Relaxed point defects in Sc2CF2 (P-3m1)

Each is one defect in a periodic cell, named by the atoms that it adds and removes. Nearby atoms may have rearranged, and its site needn't be the most stable one. Unless it was free, the lattice is the bulk crystal's, which may come from another functional.

One interstitial H atom (C18F36HSc36, charge +1), loosely relaxed in r2SCAN+rVV10:
91
Lattice="9.9061 0 0 4.9531 8.579 0 0 0 12.8705" pbc="T T T"
C 4.954 2.86 0.017
C 8.26 2.863 0.001
C 11.554 2.863 0.001
C 6.611 5.721 0
C 8.256 8.574 0
H 0.002 0.003 1.079
Sc 8.266 4.772 1.233
Sc 11.557 4.772 1.233
Sc 9.911 7.624 1.232
Sc 3.307 1.91 1.286
Sc 6.609 1.91 1.286
Sc 9.913 2.018 1.27
Sc 4.958 4.771 1.287
Sc 6.704 7.576 1.269
Sc 13.117 7.574 1.266
F 1.636 0.943 2.314
F 4.955 0.937 2.329
F 8.273 0.942 2.312
F 3.29 3.822 2.329
F 6.619 3.822 2.329
F 9.908 3.849 2.326
F 4.953 6.694 2.312
F 8.287 6.655 2.326
F 11.529 6.656 2.326
F 3.298 1.903 4.061
F 6.61 1.903 4.061
F 9.907 1.923 4.068
F 4.954 4.772 4.061
F 8.264 4.77 4.086
F 11.55 4.77 4.086
F 6.62 7.616 4.068
F 9.907 7.616 4.086
F 13.194 7.616 4.069
Sc 1.649 0.949 5.172
Sc 4.951 0.948 5.173
Sc 8.252 0.949 5.172
Sc 3.298 3.81 5.172
Sc 6.603 3.811 5.172
Sc 9.904 3.813 5.192
Sc 4.95 6.669 5.172
Sc 8.256 6.668 5.192
Sc 11.552 6.668 5.191
C 0.001 0 6.425
C 3.306 -0.001 6.437
C 1.653 2.862 6.437
C 4.954 2.859 6.425
C 8.255 2.862 6.436
C 3.301 5.717 6.438
C 6.607 5.717 6.437
C 11.555 8.578 6.438
C 9.907 5.72 6.458
Sc 3.307 1.909 7.683
Sc 6.608 1.909 7.683
Sc 9.911 1.906 7.689
Sc 4.958 4.769 7.683
Sc 8.257 4.767 7.706
Sc 11.564 4.767 7.706
Sc 6.606 7.631 7.688
Sc 9.91 7.633 7.706
Sc 13.217 7.631 7.689
F 1.655 0.956 8.792
F 4.955 0.97 8.798
F 8.253 0.956 8.791
F 3.317 3.805 8.797
F 6.591 3.805 8.797
F 9.906 3.792 8.822
F 4.955 6.668 8.79
F 8.238 6.682 8.822
F 11.577 6.683 8.821
F 3.298 1.904 10.55
F 8.238 4.755 10.527
F 11.575 4.754 10.527
F 9.907 7.646 10.526
F 6.609 1.904 10.55
F 9.906 1.851 10.566
F 4.954 4.769 10.55
F 6.556 7.653 10.566
F 13.258 7.654 10.563
Sc 1.685 0.972 11.612
Sc 4.952 0.962 11.612
Sc 8.219 0.97 11.614
Sc 3.311 3.805 11.611
Sc 6.591 3.804 11.612
Sc 9.903 3.812 11.565
Sc 4.951 6.63 11.614
Sc 8.255 6.668 11.564
Sc 11.554 6.669 11.565
C 9.907 5.719 12.819
C 13.202 5.721 12.869
C 4.953 8.578 12.86
C 11.557 8.572 12.869

One interstitial H atom (C18F36HSc36, charge -1), relaxed in r2SCAN+rVV10:
91
Lattice="9.9061 0 0 4.9531 8.579 0 0 0 12.8705" pbc="T T T"
C 0.005 0 -0.001
C 6.598 0.001 -0.001
C 1.653 2.853 0
C 4.952 2.852 -0.001
C 8.255 2.859 0.025
C 6.608 5.722 -0.001
C 9.902 5.723 0
C 8.254 8.577 0.025
Sc 4.951 4.769 1.228
Sc 11.566 4.771 1.228
Sc 13.21 7.622 1.228
Sc 3.305 1.917 1.282
Sc 6.604 1.908 1.27
Sc 9.911 1.908 1.273
Sc 8.258 4.77 1.273
Sc 6.598 7.623 1.284
Sc 9.916 7.624 1.283
F 8.254 0.934 2.341
F 6.586 3.821 2.342
F 9.924 3.822 2.341
F 3.303 3.878 2.266
F 4.892 6.635 2.265
F 11.615 6.639 2.266
F 1.651 0.952 2.365
F 4.951 0.953 2.365
F 8.254 6.673 2.365
F 3.306 2.16 4.021
F 6.377 7.497 4.02
F 10.128 7.505 4.021
F 6.582 1.895 4.071
F 9.919 1.895 4.07
F 4.925 4.782 4.097
F 8.251 4.786 4.068
F 11.581 4.782 4.095
F 13.207 7.597 4.095
H 8.246 8.576 4.236
Sc 1.718 0.909 5.08
Sc 4.874 0.909 5.076
Sc 8.249 6.756 5.083
Sc 8.249 0.937 5.161
Sc 3.295 3.842 5.241
Sc 6.587 3.818 5.162
Sc 9.912 3.819 5.164
Sc 4.921 6.656 5.241
Sc 11.579 6.654 5.24
C 1.652 2.863 6.437
C 4.946 2.862 6.438
C 8.252 2.86 6.389
C 6.599 5.721 6.439
C 9.908 5.721 6.438
C 11.554 8.575 6.438
C 14.857 8.577 6.439
C 13.208 5.722 6.511
C 8.25 8.578 6.543
Sc 6.599 1.908 7.648
Sc 9.918 1.906 7.647
Sc 8.257 4.782 7.646
Sc 3.307 1.895 7.695
Sc 4.972 4.763 7.722
Sc 11.542 4.762 7.724
Sc 6.622 7.64 7.695
Sc 9.895 7.643 7.694
Sc 13.212 7.65 7.722
F 1.607 0.979 8.801
F 4.996 0.98 8.8
F 8.255 0.994 8.787
F 3.298 3.806 8.833
F 6.636 3.794 8.788
F 9.873 3.795 8.785
F 8.254 6.623 8.802
F 4.956 6.676 8.834
F 11.548 6.675 8.833
F 3.301 1.879 10.534
F 4.983 4.747 10.523
F 11.526 4.746 10.524
F 6.626 7.637 10.534
F 9.882 7.637 10.533
F 13.208 7.658 10.524
F 6.611 1.909 10.561
F 9.899 1.911 10.562
F 8.256 4.756 10.561
Sc 1.649 0.947 11.621
Sc 4.947 0.946 11.622
Sc 8.252 0.957 11.616
Sc 3.299 3.803 11.58
Sc 6.608 3.806 11.616
Sc 9.896 3.806 11.618
Sc 4.954 6.67 11.58
Sc 8.252 6.67 11.622
Sc 11.549 6.67 11.58
C 3.302 5.718 12.799

One interstitial H atom (C18F36HSc36, atomic moments summing to 0.7 μB), loosely relaxed in r2SCAN+rVV10:
91
Lattice="9.9061 0 0 4.9531 8.579 0 0 0 12.8705" pbc="T T T"
C 4.954 2.859 0.011
C 8.259 2.865 0
C 11.553 2.867 0.001
C 6.61 5.719 0
C 8.258 8.572 0.001
H 4.95 8.573 1.086
Sc 8.268 4.774 1.237
Sc 11.558 4.773 1.228
Sc 9.912 7.625 1.226
Sc 3.307 1.911 1.267
Sc 6.609 1.911 1.27
Sc 9.915 2.016 1.271
Sc 4.958 4.771 1.271
Sc 6.706 7.581 1.271
Sc 13.117 7.576 1.263
F 1.645 0.946 2.347
F 8.257 0.939 2.334
F 6.609 3.812 2.347
F 4.945 6.677 2.333
F 4.952 0.936 2.353
F 3.29 3.816 2.353
F 9.911 3.845 2.359
F 8.289 6.655 2.358
F 11.529 6.653 2.352
F 3.301 1.903 4.086
F 6.609 1.903 4.085
F 9.905 1.92 4.084
F 4.954 4.769 4.084
F 8.262 4.767 4.102
F 11.553 4.769 4.108
F 6.617 7.615 4.083
F 9.909 7.616 4.107
F 13.194 7.616 4.087
Sc 1.648 0.948 5.171
Sc 4.951 0.949 5.18
Sc 8.252 0.949 5.174
Sc 3.299 3.81 5.18
Sc 6.602 3.81 5.178
Sc 9.903 3.812 5.194
Sc 4.95 6.669 5.173
Sc 8.254 6.668 5.193
Sc 11.553 6.669 5.197
C 0.001 0 6.422
C 3.304 0 6.436
C 6.606 0.001 6.439
C 1.652 2.86 6.436
C 4.956 2.86 6.43
C 8.255 2.86 6.436
C 3.305 5.719 6.438
C 6.605 5.718 6.436
C 9.906 5.72 6.456
Sc 3.307 1.909 7.684
Sc 6.61 1.911 7.686
Sc 9.911 1.905 7.685
Sc 4.959 4.771 7.685
Sc 8.256 4.768 7.701
Sc 11.565 4.767 7.701
Sc 6.605 7.632 7.684
Sc 9.91 7.634 7.703
Sc 13.22 7.633 7.688
F 1.652 0.954 8.77
F 4.954 0.97 8.779
F 8.258 0.957 8.775
F 3.316 3.809 8.778
F 6.595 3.809 8.781
F 9.905 3.794 8.793
F 4.957 6.674 8.776
F 8.236 6.682 8.794
F 11.577 6.685 8.795
F 3.293 1.905 10.514
F 6.612 1.907 10.518
F 9.916 1.872 10.545
F 4.955 4.775 10.519
F 8.25 4.766 10.508
F 11.569 4.759 10.495
F 9.905 7.643 10.494
F 6.577 7.656 10.547
F 13.25 7.652 10.537
Sc 1.68 0.967 11.628
Sc 4.948 0.958 11.615
Sc 8.222 0.964 11.617
Sc 3.306 3.802 11.614
Sc 6.591 3.802 11.609
Sc 9.903 3.81 11.582
Sc 4.948 6.634 11.616
Sc 8.255 6.667 11.582
Sc 11.55 6.667 11.576
C 9.907 5.719 12.825
C 0.003 0.004 12.857
C 13.205 5.722 12.868
C 11.559 8.572 12.867
